Relaxed structures: amorphous SiO2/HfO2 with an oxide layer of 75% Pb and 25% Nb

Each slab has the added oxide between SiO2 below and HfO2 above. Learned potentials melted, quenched and relaxed it. DFT then relaxed only its middle, for up to 12 steps.

A slab (Hf24Nb2O107Pb6Si24), relaxed in r2SCAN:
163
Lattice="10.5 0 0 0 10.5 0 0 0 30" pbc="T T F"
O 0.076 7.246 5.267
O 2.615 6.814 5.443
O 3.907 4.44 5.848
O 7.717 6.801 5.797
O 5.443 2.107 5.934
O 1.752 9.341 5.909
O 6.523 4.466 5.985
Si 1.427 7.761 6.019
O 3.986 0.092 6.094
O 5.176 6.732 6.086
Si 9.23 7.217 6.197
Si 3.738 6.014 6.276
O 6.92 10.473 6.28
Si 5.208 3.607 6.411
O 9.103 8.836 6.382
Si 5.449 0.635 6.613
Si 6.545 5.991 6.553
Si 2.524 10.424 6.841
O 1.488 1.186 7.067
Si 8.323 10.082 7.05
O 9.539 5.99 7.241
O 9.348 0.839 7.252
O 10.342 3.313 7.281
O 1.266 7.563 7.636
Si 0.108 1.765 7.761
O 3.376 6.123 7.861
O 5.057 3.62 8.027
Si 10.142 4.735 8.061
O 5.37 0.556 8.233
O 6.45 5.825 8.203
O 2.964 9.984 8.36
O 7.96 9.428 8.477
Si 2.001 6.512 8.632
O 1.083 5.178 8.672
Si 5.653 4.68 9.091
Si 4.172 0.146 9.239
O 9.186 4.441 9.334
O 0.341 1.8 9.413
Si 6.979 9.821 9.812
O 5.254 9.522 9.949
O 6.758 3.95 9.993
O 2.239 7.131 10.11
O 3.859 1.322 10.219
O 4.442 4.94 10.161
O 7.268 0.813 10.291
O 2.162 3.477 10.319
Si 8.087 4.722 10.471
O 7.764 6.267 10.746
Si 1.056 2.363 10.778
O 7.56 8.815 10.932
Si 3.39 4.167 11.13
O 0.135 5.964 11.19
Si 1.68 6.459 11.475
O 1.86 1.257 11.689
Si 3.491 1.414 11.818
Si 7.541 7.487 11.815
O 0.129 3.041 11.919
O 8.333 4.036 11.925
O 2.744 5.379 12.015
O 3.936 2.99 12.118
Pb 6.897 1.513 12.288
Pb 4.346 8.378 12.426
O 4.245 0.358 12.72
Si 10.191 6.563 12.671
O 6.256 7.392 12.731
O 1.172 7.331 12.804
O 8.904 7.471 12.758
Si 9.593 3.772 12.905
O 8.63 0.537 13.332
O 10.086 5.201 13.564
O 9.077 2.953 14.17
Si 9.067 1.359 14.621
O 4.04 8.486 14.629
Pb 1.99 9.649 14.787
O 0.028 1.133 15.303
O 7.984 1.217 15.844
O 3.476 5.861 15.928
O 2.688 0.776 16.201
Pb 0.848 5.328 16.328
Nb 3.992 7.501 16.29
Pb 4.85 1.68 16.358
Pb 7.461 5.381 16.355
O 2.358 8.537 16.729
O 8.935 9.334 16.81
Hf 1.087 1.605 16.9
O 2.017 3.406 16.864
O 5.781 7.606 16.92
Si 7.889 0.044 16.98
O 9.406 4.225 16.963
O 5.989 3.846 17.099
O 6.294 10.327 17.218
O 0.832 0.075 18.417
O 8.398 0.502 18.489
O 4.252 2.45 18.506
O 3.901 7.667 18.483
O 0.564 7.912 18.627
Hf 5.678 8.85 18.641
O 0.507 2.587 18.677
O 0.816 5.168 18.659
O 7.573 5.376 18.655
O 4.037 10.207 18.657
O 4.12 4.963 18.774
O 7.585 2.868 18.89
Hf 2.434 3.781 18.932
O 7.616 8.26 18.888
Hf 2.311 8.991 18.853
Hf 9.438 9.091 18.87
Nb 5.827 3.793 18.98
Hf 9.347 3.876 18.958
Hf 4.166 1.057 20.147
Hf 0.613 1.191 20.231
Hf 7.661 1.308 20.235
Hf 4.044 6.397 20.199
Hf 0.611 6.501 20.202
Hf 7.594 6.637 20.216
O 2.434 2.278 20.29
O 5.72 7.552 20.304
O 5.801 2.354 20.414
O 2.36 7.586 20.412
O 9.396 7.596 20.43
O 5.995 10.32 20.443
O 9.41 2.347 20.533
O 5.91 5.022 20.598
O 9.417 5.09 20.594
O 2.325 10.263 20.611
O 9.5 10.27 20.606
O 2.373 5.01 20.655
O 0.652 0.912 22.302
O 4.143 0.912 22.302
O 7.649 0.908 22.3
O 0.655 6.16 22.283
O 4.138 6.16 22.285
O 7.649 6.154 22.281
O 0.65 3.63 22.495
O 4.15 3.631 22.495
O 7.65 3.626 22.486
O 0.653 8.884 22.485
O 4.149 8.885 22.485
O 7.651 8.88 22.479
Hf 2.4 4.748 22.774
Hf 5.901 4.742 22.769
Hf 9.4 4.741 22.769
Hf 2.401 10.004 22.783
Hf 5.901 9.998 22.777
Hf 9.402 9.998 22.778
Hf 0.65 2.161 23.89
Hf 4.15 2.161 23.889
Hf 7.65 2.159 23.886
Hf 0.652 7.408 23.87
Hf 4.149 7.409 23.871
Hf 7.651 7.406 23.865
O 2.399 6.115 24.248
O 5.899 6.113 24.236
O 9.402 6.11 24.237
O 2.399 0.865 24.265
O 5.901 0.863 24.255
O 9.4 0.861 24.258
O 2.4 3.31 24.308
O 5.903 3.307 24.308
O 9.397 3.306 24.307
O 2.401 8.558 24.302
O 5.902 8.553 24.297
O 9.399 8.551 24.295

A slab (Hf24Nb2O107Pb6Si24), relaxed in r2SCAN:
163
Lattice="10.5 0 0 0 10.5 0 0 0 30" pbc="T T F"
O 1.272 0.677 5.44
O 3.287 2.171 5.407
O 3.533 9.895 5.351
O 3.229 7.18 5.7
O 9.991 2.781 5.794
O 2.45 4.68 5.917
Si 2.821 0.724 5.954
O 9.232 0.253 6.143
O 5.011 3.895 6.094
Si 0.002 1.269 6.201
O 7.404 2.807 6.25
Si 3.462 3.5 6.313
Si 3.416 8.642 6.381
Si 2.376 6.126 6.612
Si 8.826 3.444 6.721
O 8.62 5.064 6.82
O 0.836 6.633 6.774
Si 6.089 3.212 7.098
O 1.993 8.897 7.177
O 4.726 8.61 7.314
O 7.237 9.408 7.268
Si 8.752 9.887 7.442
O 6.768 6.92 7.514
O 3.221 0.674 7.56
O 9.786 8.64 7.615
Si 0.744 7.982 7.704
O 0.48 1.343 7.76
O 5.498 1.942 7.92
O 3.233 3.182 7.913
Si 7.53 5.58 7.936
Si 6.188 8.374 7.932
O 6.457 4.384 8.149
O 3.021 6.167 8.126
O 9.069 2.975 8.263
Si 3.953 1.817 8.462
O 8.807 0.345 8.761
Si 9.789 1.639 8.82
O 8.449 5.869 9.231
O 1.123 7.534 9.22
Si 2.629 6.947 9.494
O 6.083 8.415 9.563
O 3.733 1.633 10.013
O 3.561 8.195 9.956
O 10.175 1.779 10.383
O 2.558 5.968 10.746
Si 4.948 8.626 10.713
Si 8.337 5.568 10.818
O 7.368 4.244 10.87
O 4.81 4.596 11.055
O 5.058 10.191 11.088
Si 4.457 1.149 11.369
O 9.758 5.091 11.495
O 7.784 6.87 11.553
Pb 0.861 8.881 11.578
O 5.725 2.174 11.65
Si 6.078 3.813 11.682
Si 3.409 5.029 11.733
O 2.515 3.716 11.934
Si 9.835 1.413 11.964
O 5.024 7.88 12.153
O 9.806 10.327 12.255
O 3.321 1.088 12.513
O 8.461 2.045 12.53
O 0.557 2.109 12.817
O 10.488 7.195 12.93
Si 10.13 5.611 13.003
O 3.76 5.794 13.117
Si 1.573 3.291 13.179
O 2.387 8.828 13.176
O 6.324 3.986 13.275
Pb 8.312 8.111 13.253
O 0.792 4.643 13.644
Si 4.692 7.071 13.55
Hf 6.989 1.963 13.846
O 8.826 5.529 13.974
O 5.153 1.207 14.143
Si 3.545 1.409 14.125
O 6.148 6.706 14.164
O 2.63 2.768 14.328
O 7.664 0.373 14.843
O 3.903 7.698 14.856
Hf 7.149 5.15 14.991
Nb 2.182 9.041 14.962
O 2.842 0.318 15.125
O 0.376 9.185 15.121
O 7.168 3.128 15.496
Pb 9.562 0.206 16.148
O 4.44 2.192 16.256
O 5.464 4.933 16.307
Pb 6.124 10.168 16.326
O 8.089 5.591 16.718
Pb 3.473 6.211 16.732
O 2.434 8.393 16.882
Nb 5.681 3.166 17.035
O 8.092 9.188 17.072
O 6.842 1.596 17.639
Pb 2.52 1.957 17.918
O 1.306 10.49 18.441
O 4.408 3.447 18.519
O 4.031 0.227 18.621
Hf 8.411 5.478 18.587
O 4.196 7.455 18.58
O 9.539 3.663 18.699
O 9.658 7.174 18.69
Hf 2.821 9.092 18.711
O 9.11 0.309 18.928
O 6.949 4.003 19.001
Hf 8.264 8.755 18.984
Hf 8.137 2.136 19.145
O 7.12 6.916 19.318
O 6.508 9.341 19.77
O 1.314 2.065 20.048
O 1.363 5.409 19.958
Hf 0.249 0.243 20.147
Hf 5.35 7.368 20.169
O 1.469 8.682 20.162
Hf 5.209 0.325 20.28
Hf 5.327 3.621 20.273
Hf 0.294 3.756 20.329
Hf 0.306 7.051 20.34
O 6.61 1.847 20.386
O 4.641 5.507 20.685
O 4.128 9.031 20.724
O 9.437 8.953 20.723
O 4.121 2.033 20.799
O 9.393 2.031 20.803
O 9.362 5.447 20.761
O 0.101 0.232 22.406
O 5.349 0.242 22.392
O 0.103 3.734 22.409
O 5.35 3.739 22.393
O 0.102 7.236 22.409
O 5.351 7.241 22.389
O 2.822 0.236 22.587
O 8.075 0.245 22.599
O 2.825 3.739 22.591
O 8.076 3.742 22.597
O 2.822 7.239 22.586
O 8.078 7.244 22.598
Hf 3.942 1.988 22.873
Hf 9.193 1.992 22.893
Hf 3.941 5.491 22.873
Hf 9.193 5.492 22.893
Hf 3.941 8.989 22.871
Hf 9.193 8.995 22.892
Hf 1.36 0.235 23.986
Hf 6.601 0.244 23.981
Hf 1.362 3.736 23.988
Hf 6.603 3.743 23.98
Hf 1.361 7.237 23.988
Hf 6.603 7.244 23.978
O 5.311 1.995 24.349
O 5.31 5.496 24.347
O 5.31 8.993 24.345
O 0.07 1.986 24.362
O 2.512 1.985 24.405
O 7.753 1.995 24.415
O 0.065 5.484 24.366
O 2.508 5.49 24.405
O 7.75 5.494 24.41
O 0.065 8.992 24.365
O 2.509 8.984 24.405
O 7.75 8.995 24.411

A slab (Hf24Nb2O107Pb6Si24), relaxed in r2SCAN:
163
Lattice="10.5 0 0 0 10.5 0 0 0 30" pbc="T T F"
O 6.418 1.572 5.492
O 6.151 4.342 5.518
O 4.098 6.416 5.494
O 1.29 6.825 5.538
O 9.166 7.465 5.638
O 8.534 3.008 5.665
O 7.341 9.453 5.799
O 0.769 2.7 6.064
Si 6.956 3.012 6.062
O 10.021 4.987 6.127
Si 5.498 5.743 6.126
O 6.619 6.899 6.07
O 4.811 10.078 6.058
Si 2.75 7.057 6.232
Si 6.309 0.128 6.252
Si 10.364 6.546 6.268
Si 7.791 7.989 6.352
O 2.642 0.963 6.522
Si 9.867 3.431 6.473
O 2.774 8.665 6.463
Si 3.431 10.082 6.886
Si 2.055 2.389 7.021
O 3.116 3.634 7.041
O 5.06 5.32 7.632
O 2.64 6.227 7.626
O 6.863 2.955 7.695
O 6.517 0.387 7.837
O 10.346 6.828 7.879
O 9.66 3.035 8.048
Si 3.524 4.917 7.985
O 8.091 8.083 7.96
O 3.594 10.123 8.493
O 1.585 2.335 8.579
Si 6.589 1.735 8.722
Si 9.029 7.041 8.799
O 8.13 5.674 8.973
O 5.062 1.735 9.307
Si 0.264 2.943 9.288
O 3.524 4.489 9.554
Si 4.192 0.418 9.747
O 7.6 1.531 9.944
O 0.669 4.331 10.042
O 6.056 4.372 10.13
Si 7.486 5.041 10.31
O 9.366 7.642 10.28
O 10.11 1.943 10.404
O 5.102 9.821 10.541
O 8.5 3.886 10.739
O 3.064 0.998 10.779
Si 4.58 4.342 10.784
Si 8.619 2.316 10.922
O 7.54 6.208 11.439
Si 0.874 4.928 11.569
O 2.024 6.086 11.569
O 4.452 2.99 11.694
Si 9.019 6.891 11.717
O 4.512 5.629 11.773
O 10.054 5.739 12.022
Si 4.863 9.373 12.11
Pb 8.116 9.786 12.084
Si 3.659 1.609 12.181
O 3.734 8.181 12.156
O 8.195 1.967 12.437
Si 3.331 6.604 12.418
O 1.015 3.758 12.648
O 4.461 0.32 12.799
O 6.241 8.902 12.767
O 0.273 0.764 13.046
O 8.845 7.862 12.965
O 2.791 2.151 13.401
O 7.399 4.267 13.676
Nb 0.805 2.155 13.901
Si 8.061 2.839 13.862
O 3.196 6.285 13.975
Pb 6.941 6.386 14.178
Pb 4.194 4.123 14.375
O 9.568 2.878 14.465
O 7.097 1.883 14.767
O 1.47 1.488 15.617
Pb 1.054 5.739 15.644
O 4.62 2.261 15.805
O 8.333 6.211 15.936
O 2.654 3.959 16.008
Si 6.207 2.039 16.129
Pb 3.282 8.757 16.466
Pb 7.927 8.721 16.552
Nb 2.778 2.146 16.812
O 6.678 3.409 16.924
O 10.372 4.313 16.875
O 6.347 0.669 16.963
O 6.03 7.804 17.112
Hf 8.386 4.671 17.175
O 1.281 7.833 17.153
O 3.471 0.401 17.277
O 1.629 2.424 18.335
O 8.982 3.002 18.534
O 9.204 8.614 18.466
O 4.16 2.423 18.59
O 6.968 5.439 18.577
Hf 5.249 0.397 18.656
O 1.525 5.601 18.743
O 9.476 5.724 18.716
O 4.089 8.932 18.684
O 4.411 5.649 18.824
Hf 0.331 7.328 18.818
Hf 0.349 3.935 18.932
Hf 5.591 7.395 18.996
Hf 5.65 3.859 19.161
O 6.594 9.518 19.282
O 6.49 1.88 19.435
O 1.828 0.392 20.227
Hf 2.843 2.131 20.235
Hf 2.958 5.67 20.238
O 1.772 7.655 20.175
Hf 8.307 9.069 20.229
Hf 8.255 2.289 20.259
Hf 8.206 5.669 20.329
O 7.059 7.326 20.399
Hf 2.942 9.273 20.362
O 1.807 3.848 20.478
O 9.076 0.435 20.621
O 4.356 0.453 20.627
O 7.037 4.002 20.639
O 4.323 3.929 20.733
O 9.642 3.953 20.746
O 9.607 7.414 20.741
O 4.279 7.409 20.764
O 3.153 2.184 22.39
O 8.403 2.184 22.393
O 3.153 5.686 22.391
O 8.403 5.684 22.393
O 3.154 9.184 22.39
O 8.403 9.182 22.392
O 0.43 2.181 22.593
O 5.682 2.183 22.588
O 0.431 5.68 22.591
O 5.682 5.682 22.587
O 0.431 9.181 22.59
O 5.681 9.183 22.587
Hf 4.57 0.434 22.875
Hf 9.82 0.429 22.878
Hf 4.57 3.933 22.873
Hf 9.819 3.93 22.879
Hf 4.569 7.433 22.873
Hf 9.818 7.43 22.878
Hf 1.906 2.18 23.978
Hf 7.155 2.181 23.978
Hf 1.906 5.68 23.978
Hf 7.156 5.682 23.978
Hf 1.907 9.179 23.977
Hf 7.154 9.182 23.977
O 3.203 0.432 24.347
O 3.201 3.932 24.346
O 3.203 7.433 24.349
O 0.761 0.429 24.403
O 6.01 0.433 24.4
O 8.452 0.431 24.35
O 0.761 3.931 24.406
O 6.01 3.934 24.401
O 8.451 3.933 24.352
O 0.762 7.43 24.402
O 6.011 7.433 24.399
O 8.452 7.433 24.352

A slab (Hf24Nb2O107Pb6Si24), relaxed in r2SCAN:
163
Lattice="10.5 0 0 0 10.5 0 0 0 30" pbc="T T F"
O 2.559 4.74 5.395
O 4.433 6.752 5.409
O 5.259 4.156 5.465
O 10.474 4.151 5.732
Si 4.066 5.213 5.843
O 2.59 8.597 5.842
O 5.955 1.586 5.95
O 5.133 9.379 5.905
O 7.864 3.404 6.143
O 10.284 9.016 6.12
Si 4.122 8.143 6.248
Si 6.244 3.152 6.329
Si 1.242 4.993 6.347
O 0.971 6.608 6.378
O 7.634 10.082 6.406
Si 1.165 8.214 6.55
Si 6.064 0.06 6.563
Si 9.262 3.897 6.807
Si 8.955 9.348 7.046
O 3.843 5.244 7.442
O 9.126 5.378 7.449
O 8.441 7.936 7.619
O 4.256 7.725 7.846
O 5.896 3.523 7.875
O 1.379 4.453 7.899
O 9.848 2.943 8.022
O 5.434 0.229 8.063
O 1.408 8.662 8.083
O 6.817 6.023 8.223
Si 8.358 6.497 8.299
O 9.446 10.3 8.26
Si 3.867 6.323 8.636
Si 6.134 4.733 8.937
Si 0.545 3.571 8.996
O 2.504 0.178 9.373
O 2.507 6.265 9.46
Si 5.42 0.781 9.556
O 4.273 1.943 9.56
O 1.626 2.586 9.597
Si 1.719 9.292 9.551
O 4.915 5.585 9.661
O 8.884 6.574 9.8
Si 9.545 10.425 9.863
O 6.785 1.535 9.993
Si 2.776 1.604 10.069
O 10.345 4.408 10.19
O 6.865 4.119 10.252
O 0.338 9.585 10.308
O 9.701 1.423 10.481
O 2.559 8.423 10.63
O 8.322 9.684 10.636
O 5.176 10.091 10.636
Si 9.849 5.8 10.841
Si 2.189 6.864 10.953
Si 6.772 2.723 11.101
O 0.599 6.747 11.164
O 2.868 1.696 11.682
O 5.405 2.645 12
Si 9.467 1.833 12.073
O 8.019 2.611 12.095
O 2.95 6.141 12.138
O 9 5.661 12.21
Si 5.333 9.659 12.206
Si 8.377 9.642 12.263
Pb 5.07 5.908 12.381
O 4.943 8.157 12.55
Si 4.128 1.85 12.697
O 9.253 0.382 12.84
O 0.085 2.679 12.779
O 9.011 8.279 12.804
O 6.864 9.841 12.771
O 4.566 0.318 13.079
Si 9.002 6.779 13.408
O 3.722 2.655 14.024
O 10.357 6.546 14.273
O 7.653 6.618 14.286
Pb 1.24 3.202 14.589
O 1.385 9.022 14.887
O 4.921 5.807 15.071
Pb 5.966 7.993 15.09
O 2.086 5.437 15.431
Nb 1.191 7.345 15.481
Pb 5.074 1.915 15.819
Pb 8.059 5.266 16.301
Pb 10.453 10.48 16.343
Nb 3.711 5.488 16.375
O 0.032 2.217 16.53
O 3.014 7.419 16.57
O 6.606 3.23 16.742
O 10.431 7.619 16.757
O 3.775 3.566 16.907
O 6.759 7.02 16.926
O 4.453 6.039 18.191
O 1.676 1.21 18.394
O 8.607 1.219 18.373
O 5.065 1.478 18.442
O 8.704 3.776 18.409
O 5.124 8.851 18.439
O 8.651 9.043 18.424
O 1.537 9.067 18.401
O 1.552 3.773 18.464
Hf 7.033 2.538 18.556
Hf 10.381 2.585 18.576
O 1.554 6.526 18.628
O 8.689 6.475 18.572
Hf 3.188 2.548 18.708
Hf 3.247 7.872 18.667
Hf 7.007 7.901 18.708
Hf 10.366 7.811 18.845
O 6.625 4.131 19.776
Hf 5.107 10.456 19.939
O 3.48 4.048 20.048
Hf 1.56 5.143 20.017
Hf 8.617 5.123 20
Hf 5.017 5.348 20.031
Hf 1.59 10.439 19.993
Hf 8.613 10.471 19.99
O 3.352 9.371 20.143
O 10.335 4.056 20.233
O 6.853 9.407 20.2
O 10.364 1.368 20.345
O 6.719 6.645 20.347
O 10.346 9.314 20.277
O 3.315 1.375 20.433
O 6.873 1.406 20.398
O 10.32 6.559 20.497
O 3.391 6.68 20.453
O 1.583 0.235 22.1
O 5.082 0.236 22.099
O 8.585 0.236 22.1
O 1.582 5.486 22.098
O 5.083 5.487 22.098
O 8.584 5.486 22.097
O 1.583 2.761 22.292
O 5.083 2.761 22.294
O 8.581 2.762 22.291
O 1.582 8.013 22.29
O 5.083 8.013 22.293
O 8.582 8.012 22.291
Hf 3.332 1.646 22.582
Hf 6.832 1.647 22.583
Hf 10.331 1.646 22.581
Hf 3.332 6.897 22.58
Hf 6.832 6.897 22.581
Hf 10.332 6.897 22.58
Hf 1.583 4.232 23.681
Hf 5.083 4.233 23.681
Hf 8.582 4.233 23.681
Hf 1.583 9.482 23.682
Hf 5.083 9.483 23.683
Hf 8.584 9.482 23.683
O 3.333 0.276 24.058
O 6.832 0.275 24.057
O 10.333 0.277 24.057
O 3.333 3.086 24.107
O 6.832 3.085 24.11
O 10.332 3.085 24.104
O 3.332 5.527 24.055
O 6.834 5.526 24.054
O 10.332 5.527 24.055
O 3.332 8.335 24.106
O 6.833 8.334 24.108
O 10.333 8.334 24.106

A slab (Hf24Nb2O107Pb6Si24), relaxed in r2SCAN:
163
Lattice="10.5 0 0 0 10.5 0 0 0 30" pbc="T T F"
O 8.712 0.802 5.405
O 0.924 1.578 5.52
O 3.571 0.845 5.572
O 9.361 3.34 5.647
O 3.072 6.178 5.561
O 2.744 3.464 5.661
O 8.337 8.736 5.846
O 6.132 10.405 5.803
Si 9.87 1.815 5.984
O 0.664 5.128 5.968
O 4.128 8.732 6.031
Si 2.43 1.911 6.089
O 8.807 6.131 6.056
Si 7.721 10.218 6.148
Si 2.249 4.91 6.209
Si 4.583 10.281 6.33
Si 9.651 4.77 6.391
Si 3.612 7.319 6.617
Si 8.448 7.494 6.887
O 4.711 6.505 7.495
O 9.931 1.533 7.588
O 7.008 7.413 7.581
O 2.352 7.602 7.627
O 2.51 1.845 7.716
O 2.392 4.998 7.834
O 7.852 10.403 7.761
O 4.439 0.126 7.933
O 9.295 4.494 7.963
O 9.434 7.773 8.165
O 7.606 2.42 8.257
O 6.715 4.896 8.345
Si 8.604 1.15 8.442
Si 6.062 6.389 8.355
Si 3.667 1.329 8.734
Si 7.96 3.932 8.716
Si 2.115 6.365 8.665
O 4.771 2.489 9.111
O 0.617 6.111 9.167
Si 10.04 7.234 9.536
O 5.922 6.861 9.91
O 9.039 0.898 9.962
O 2.987 6.552 10.01
O 2.99 0.884 10.133
O 0.315 8.456 10.205
O 8.339 4.051 10.302
Si 4.612 3.249 10.555
O 5.708 4.405 10.559
O 9.032 6.557 10.592
O 3.192 4.079 10.772
Pb 0.625 2.959 11.167
Si 5.811 5.869 11.19
Si 3.08 5.614 11.329
Si 8.515 5.255 11.391
Si 8.799 0.668 11.587
Si 0.341 9.022 11.713
Si 2.769 0.584 11.755
O 4.86 2.327 11.794
O 1.596 9.978 11.773
O 7.241 0.65 11.912
O 9.417 9.716 11.988
O 7.148 5.804 12.097
O 4.463 6.112 12.063
O 1.809 5.685 12.304
O 9.669 1.775 12.354
O 2.06 1.854 12.473
O 9.489 4.617 12.506
O 4.021 10.45 12.539
O 0.542 7.9 12.825
Hf 5.668 1 13.025
Si 1.299 6.677 13.538
Si 9.805 4.569 14.139
O 0.077 5.977 14.354
Pb 0.649 1.111 14.453
O 5.851 2.345 14.488
O 0.362 3.41 14.523
O 2.515 7.009 14.488
Pb 4.912 8.329 14.659
O 6.234 10.436 14.783
O 8.457 4.487 15.01
Pb 5.899 4.974 15.401
Si 6.381 1.327 15.682
O 2.357 2.091 15.694
O 6.339 7.079 15.692
O 7.888 1.789 16.062
O 2.568 4.965 16.203
O 0.732 7.912 16.394
Nb 1.507 3.448 16.5
Nb 2.256 6.959 16.599
Pb 9.155 7.101 16.593
O 3.655 8.113 16.623
Hf 8.685 3.433 16.832
O 10.418 2.093 16.909
O 10.373 4.778 16.932
O 5.504 1.3 17.006
O 6.95 4.425 17.408
Pb 5.604 8.534 18.238
O 1.926 6.349 18.421
O 1.543 3.327 18.513
O 9.556 6.53 18.743
O 4.191 3.223 18.768
O 9.342 3.334 18.849
O 4.009 10.247 18.83
O 9.716 10.35 18.773
O 4.65 6.465 18.874
Hf 5.291 1.34 18.994
Hf 0.076 1.562 18.971
Hf 0.425 5.074 19.083
Hf 5.6 4.693 19.15
O 6.815 0.254 19.535
O 6.56 2.858 19.7
O 7.396 8.257 19.745
O 1.734 1.282 20.103
O 1.926 8.347 20.18
O 7.188 5.238 20.285
Hf 3.127 6.751 20.304
Hf 8.472 10.005 20.279
Hf 2.944 3.161 20.354
Hf 8.512 6.83 20.421
Hf 8.219 3.417 20.521
O 1.878 4.952 20.533
Hf 2.941 9.981 20.451
O 9.373 1.548 20.758
O 4.252 1.499 20.865
O 4.405 4.777 20.865
O 9.705 4.946 20.858
O 4.344 8.409 20.909
O 9.63 8.434 20.982
O 3.177 3.177 22.523
O 8.431 3.195 22.523
O 3.182 6.666 22.529
O 8.434 6.695 22.522
O 3.176 10.19 22.532
O 8.428 10.184 22.531
O 0.454 3.188 22.725
O 5.706 3.186 22.711
O 0.461 6.689 22.722
O 5.707 6.683 22.712
O 0.455 10.186 22.737
O 5.701 10.187 22.727
Hf 4.585 1.438 23.013
Hf 9.842 1.438 23.015
Hf 4.586 4.933 23.007
Hf 9.841 4.941 23.009
Hf 4.593 8.432 23.011
Hf 9.841 8.436 23.02
Hf 1.925 3.184 24.112
Hf 7.17 3.19 24.103
Hf 1.925 6.68 24.114
Hf 7.175 6.686 24.104
Hf 1.926 10.184 24.121
Hf 7.173 10.188 24.111
O 0.775 1.439 24.546
O 3.216 1.437 24.489
O 6.023 1.443 24.536
O 8.461 1.445 24.477
O 0.772 4.939 24.541
O 3.215 4.924 24.483
O 6.02 4.937 24.533
O 8.462 4.945 24.474
O 3.217 8.428 24.477
O 6.026 8.434 24.535
O 8.465 8.437 24.487
O 0.777 8.431 24.551

A slab (Hf24Nb2O107Pb6Si24), relaxed in r2SCAN:
163
Lattice="10.5 0 0 0 10.5 0 0 0 30" pbc="T T F"
O 4.519 5.859 5.356
O 6.736 7.377 5.495
O 4.384 8.617 5.458
O 4.951 3.143 5.691
O 8.844 5.83 5.834
O 5.227 0.574 5.893
Si 5.155 7.275 5.879
O 8.979 3.137 6.033
O 2.621 10.382 6.145
O 0.638 4.596 6.29
Si 4.517 4.554 6.348
Si 8.043 7.101 6.43
Si 4.161 9.939 6.365
O 8.569 0.456 6.539
Si 9.541 4.578 6.549
O 9.036 8.365 6.492
O 1.422 2.11 6.6
Si 5.426 1.963 6.708
O 3.075 4.313 7.041
Si 8.461 1.982 7.055
Si 1.598 0.597 7.181
Si 1.624 3.633 7.155
O 6.899 2.22 7.274
Si 9.264 9.726 7.329
O 0.322 10.137 7.373
O 5.689 4.797 7.454
O 5.017 7.252 7.506
O 7.51 6.721 7.928
O 4.37 9.854 8.004
O 4.508 1.939 8.062
O 9.303 4.631 8.183
Si 6.006 6.187 8.227
O 9.339 2.092 8.436
O 2.257 0.732 8.659
O 1.1 3.578 8.708
Si 3.866 0.668 8.846
O 8.564 9.489 8.796
Si 10.008 3.449 9.068
O 5.555 6.071 9.779
O 4.45 0.551 10.332
O 5.454 8.567 10.403
Si 8.485 9.745 10.393
O 9.76 3.555 10.625
O 7.104 0.092 10.65
Si 4.81 7.139 10.736
O 3.22 7.225 10.69
O 0.698 6.489 10.795
Si 5.581 10.073 10.966
O 9.738 0.066 11.06
O 1.459 9.154 11.061
O 8.377 8.333 11.197
Si 1.757 7.547 11.315
Si 0.6 10.254 11.901
Pb 0.098 4.838 12.122
O 1.416 1.139 12.247
O 7.623 5.989 12.202
O 5.161 6.685 12.288
O 5.365 4.12 12.377
O 5.378 10.072 12.545
Si 8.205 7.512 12.585
O 2.576 3.689 12.84
Si 6.188 5.495 12.804
O 1.795 7.468 12.99
O 9.664 7.206 13.246
O 3.893 1.818 13.279
Si 2.242 2.071 13.287
Si 4.178 3.45 13.305
O 0.247 9.577 13.356
Pb 7.073 0.894 13.64
O 7.314 8.294 13.675
Si 0.481 8.013 13.82
Pb 5.116 8.488 14.075
O 6.382 5.487 14.414
O 6.919 2.866 14.629
O 1.565 2.145 14.753
O 4.496 3.885 14.831
O 5.449 0.182 15.049
Si 6.093 4.078 15.291
O 0.594 7.749 15.382
Pb 8.468 8.179 16.412
Nb 4.71 0.005 16.742
O 3.401 1.413 16.706
Nb 1.892 2.617 16.685
Pb 2.244 7.02 16.708
Pb 8.734 1.45 16.831
O 6.415 4.267 16.833
O 2.72 4.173 16.871
O 3.468 9.162 16.918
O 9.824 9.804 17.045
O 6.48 9.567 17.125
O 0.003 2.982 17.15
O 4.844 0.251 18.725
O 1.903 2.555 18.725
O 8.442 5.39 18.674
O 4.789 5.465 18.744
O 1.482 7.971 18.687
O 8.267 2.843 18.75
O 1.302 5.229 18.802
O 8.342 8.153 18.796
O 1.402 0.012 18.887
O 8.322 0.221 18.888
O 4.893 2.952 18.875
Hf 6.549 4.261 18.886
Hf 10.014 4.187 19.018
O 4.878 8.235 19.034
Hf 3.189 4.218 19.135
Hf 10.103 9.546 19.072
Hf 3.101 9.394 19.215
Hf 6.624 9.451 19.197
Hf 8.377 6.764 20.316
Hf 1.441 1.469 20.381
Hf 4.886 1.637 20.389
Hf 8.316 1.601 20.398
O 6.635 5.666 20.433
Hf 1.318 6.716 20.351
Hf 4.878 6.761 20.361
O 3.198 0.393 20.628
O 6.559 0.436 20.619
O 10.114 0.467 20.577
O 10.076 5.632 20.585
O 3.092 5.666 20.591
O 10.182 2.966 20.651
O 10.168 8.186 20.712
O 3.145 2.975 20.848
O 6.645 2.986 20.787
O 3.02 8.181 20.815
O 6.703 8.166 20.825
O 1.39 1.812 22.486
O 4.883 1.81 22.488
O 8.377 1.81 22.488
O 1.387 7.068 22.462
O 4.88 7.064 22.466
O 8.379 7.065 22.463
O 1.387 4.339 22.672
O 4.882 4.336 22.682
O 8.383 4.336 22.677
O 1.389 9.595 22.66
O 4.892 9.593 22.663
O 8.387 9.593 22.661
Hf 3.139 8.476 22.942
Hf 6.637 8.475 22.944
Hf 10.138 8.479 22.94
Hf 3.134 3.221 22.974
Hf 6.632 3.222 22.975
Hf 10.135 3.224 22.969
Hf 1.39 0.554 24.064
Hf 4.89 0.554 24.067
Hf 8.387 0.554 24.066
Hf 1.386 5.817 24.051
Hf 4.883 5.817 24.058
Hf 8.384 5.816 24.053
O 3.136 1.848 24.448
O 10.137 1.85 24.439
O 6.632 1.85 24.449
O 3.132 7.108 24.419
O 6.632 7.109 24.421
O 10.134 7.108 24.412
O 3.131 4.666 24.494
O 6.635 4.669 24.492
O 10.137 4.669 24.487
O 3.14 9.905 24.478
O 6.641 9.905 24.483
O 10.139 9.906 24.478
